Relaxed surfaces of Ba3Ta4O12 (P-6m2)

Miller indices refer to the conventional cell with roughly a = 5.8 Å, c = 9.7 Å. A slab's termination, or an adsorbate's site, needn't be the most stable one. Unless it was free, the lattice is the bulk crystal's, which may come from another functional.

A (10-11) slab (9 Ba, 36 O and 12 Ta atoms), relaxed in r2SCAN with the first 19 atoms held:
57
Lattice="5.9241 0 0 2.962 10.8015 0 0 0 28.6834" pbc="T T F"
Ta 5.924 2.012 12.415
O 5.924 0.166 13.254
O 1.473 2.657 13.729
O 4.451 2.657 13.729
O 5.924 7.979 13.703
Ba 2.962 8.349 13.892
Ba 5.924 5.116 14.09
O 2.962 5.009 14.288
Ta 2.962 3.055 14.921
O 4.526 9.681 15.637
O 7.323 9.681 15.637
Ba 5.924 1.07 15.793
Ta 5.924 8.22 15.765
O 4.451 6.767 15.948
O 7.397 6.767 15.948
O 2.962 1.432 15.999
O 1.676 3.951 16.248
O 4.248 3.951 16.248
Ta 2.962 5.551 16.269
O 2.962 2.507 7.625
Ta 2.962 4.164 8.31
O 1.469 4.991 9.147
O 4.456 4.991 9.147
Ba 2.962 0.505 9.202
O 2.962 10.261 9.302
Ba 2.962 7.642 9.62
O 5.924 7.452 9.783
Ta 5.924 5.513 10.404
O 1.406 1.361 11.117
O 4.518 1.361 11.116
Ta 2.962 10.655 11.171
O 5.924 3.896 11.468
O 4.403 9.152 11.509
O 7.445 9.153 11.509
Ba 2.962 3.773 11.617
O 4.616 6.337 11.681
O 7.232 6.337 11.682
Ta 5.924 8.043 11.753
Ta 5.924 10.375 16.962
O 5.923 8.518 17.796
O 1.457 0.245 18.181
O 4.468 0.245 18.181
O 2.963 5.559 18.275
Ba 5.922 5.858 18.342
O 5.925 3.122 18.615
Ba 2.962 2.592 18.665
Ta 5.925 0.388 19.521
Ta 2.959 5.858 20.18
O 4.379 6.996 20.319
O 7.464 7 20.308
Ta 5.923 3.176 20.424
Ba 5.918 9.057 20.407
O 1.24 1.591 20.512
O 4.683 1.59 20.512
O 2.968 9.681 20.455
O 1.539 4.349 20.597
O 4.382 4.346 20.593

A (11-22) slab (15 Ba, 60 O and 20 Ta atoms), relaxed in r2SCAN with the first 31 atoms held:
95
Lattice="10.2608 0 0 0 11.2003 0 0 0 28.3256" pbc="T T F"
Ta 8.551 0.373 12.297
Ta 6.841 6.137 12.399
Ba 5.13 1.032 12.708
O 6.098 4.253 12.74
O 9.358 9.794 12.836
O 10.251 1.385 12.928
O 5.121 6.915 12.884
O 4.228 9.707 12.976
O 0.968 4.047 13.071
Ba 0 7.268 13.104
Ta 1.71 2.163 13.413
Ta 3.42 7.927 13.515
O 2.57 6.136 14.134
O 7.7 6.128 14.148
O 2.57 0.597 14.191
O 7.7 0.606 14.178
O 3.195 3.367 14.163
Ba 8.551 3.367 14.163
O 1.805 8.967 14.163
Ta 3.42 10.007 14.811
Ta 1.71 4.57 14.913
Ba 0 10.666 15.222
O 0.968 2.687 15.254
O 4.228 8.227 15.35
O 10.251 5.349 15.398
O 5.121 11.018 15.441
O 9.358 8.14 15.49
O 6.098 2.48 15.585
Ba 5.13 5.701 15.618
Ta 6.841 0.597 15.927
Ta 8.551 6.36 16.028
O 0.921 0.183 7.675
Ba 9.683 9.411 7.747
O 3.446 1.68 7.925
O 0.116 4.499 7.908
O 0.825 7.188 8.19
Ta 2.634 0.026 8.326
Ta 1.497 5.315 8.775
O 3.062 6.542 9.232
O 7.713 8.958 9.22
O 2.521 9.41 9.165
Ba 10.035 2.194 9.274
O 7.829 3.612 9.272
Ba 8.501 6.199 9.283
O 2.431 3.709 9.397
Ta 3.521 2.125 9.863
Ta 1.747 7.867 9.906
O 4.024 0.26 9.95
O 9.274 0.01 10.377
O 5.137 2.897 10.427
O 0.79 5.807 10.404
O 10.255 8.483 10.406
Ba 5.159 8.998 10.462
O 6.152 5.614 10.555
Ta 6.956 3.701 10.882
Ta 8.507 9.448 10.978
O 2.679 2.122 11.638
O 6.9 10.514 11.64
O 7.616 2.103 11.727
O 8.343 4.91 11.678
Ba 3.518 4.993 11.74
O 7.786 7.648 11.682
O 2.544 7.729 11.652
Ba 3.518 1.74 16.585
O 8.343 1.824 16.648
O 7.616 4.63 16.599
O 7.786 10.286 16.644
O 2.679 4.612 16.687
O 6.9 7.42 16.686
O 2.544 10.205 16.673
Ta 8.507 8.486 17.348
Ta 6.956 3.032 17.443
O 6.152 1.119 17.771
O 0.79 0.927 17.921
O 5.137 3.837 17.899
O 9.274 6.723 17.949
Ba 5.159 8.936 17.863
O 10.255 9.451 17.919
O 4.024 6.473 18.375
Ta 1.747 10.067 18.42
Ta 3.521 4.609 18.463
O 2.431 3.025 18.928
Ba 8.501 0.534 19.043
O 3.062 0.192 19.093
O 7.829 3.122 19.053
Ba 10.035 4.539 19.052
O 7.713 8.976 19.106
O 2.521 8.524 19.16
Ta 1.497 1.419 19.551
Ta 2.634 6.708 19.999
O 0.825 10.746 20.136
O 0.116 2.235 20.418
O 3.446 5.054 20.4
Ba 9.683 8.523 20.579
O 0.921 6.551 20.65

A (11-21) slab (12 Ba, 48 O and 16 Ta atoms), relaxed in r2SCAN with the first 28 atoms held:
76
Lattice="10.2608 0 0 5.1304 9.9561 0 0 0 26.9255" pbc="T T F"
O 2.57 0.905 11.43
O 7.7 0.91 11.415
O 10.251 5.964 11.447
Ta 11.971 6.84 11.72
O 9.358 3.24 12.063
Ba 8.551 8.194 12.142
O 13.456 8.194 12.142
O 4.228 3.191 12.221
Ta 11.971 9.548 12.564
O 5.121 0.467 12.837
O 7.7 5.526 12.853
O 12.831 5.521 12.869
Ba 10.261 0.864 12.96
Ta 3.42 1.605 13.191
O 11.228 7.811 13.37
O 1.805 2.775 13.556
O 6.098 7.695 13.742
Ta 3.42 3.945 13.92
O 2.57 0.029 14.243
Ba 10.261 4.686 14.151
O 7.7 0.024 14.258
O 5.121 5.083 14.275
Ta 6.841 5.959 14.548
O 4.228 2.359 14.891
O 9.358 2.31 15.049
O 8.326 7.312 14.97
Ba 13.681 7.312 14.97
Ta 6.841 8.666 15.392
O 12.586 5.585 7.233
O 5.122 6.857 8.197
O 5.965 9.421 8.373
Ta 3.652 5.671 8.465
Ba 10.346 6.028 8.481
O 2.651 1.907 8.692
O 7.602 1.591 8.821
O 4.403 4.169 9.082
Ta 6.638 7.76 9.192
O 9.453 4.01 9.387
Ba 13.689 9.213 9.396
O 8.122 9.005 9.525
Ta 1.777 0.712 9.638
O 7.796 6.318 9.822
Ba 5.156 1.865 9.901
O 12.917 6.36 9.953
O 10.244 1.235 10.224
Ta 8.568 2.413 10.225
O 6.965 3.639 10.723
O 5.776 8.028 10.742
O 11.266 8.525 10.848
Ta 8.569 4.77 11.095
Ba 5.219 5.46 11.513
Ba 5.24 0.07 15.556
O 2.491 4.741 15.618
O 7.776 4.677 15.601
O 5.167 9.566 15.774
Ta 8.574 0.795 16.019
O 6.132 6.969 16.256
O 6.958 1.926 16.366
O 10.877 7.506 16.421
Ta 8.554 3.158 16.868
O 10.225 4.327 16.887
Ba 5.128 3.667 17.227
O 7.741 9.139 17.226
O 12.954 9.198 17.284
Ta 12.017 4.877 17.444
O 13.252 6.525 17.596
O 9.432 1.595 17.742
Ba 8.548 6.311 17.703
Ta 11.773 7.778 17.957
O 4.432 1.426 18.239
O 7.555 4.008 18.228
O 2.636 3.652 18.345
Ba 5.209 9.492 18.512
Ta 9.031 9.733 18.535
O 11.089 6.092 18.728
O 10.451 8.658 19.175
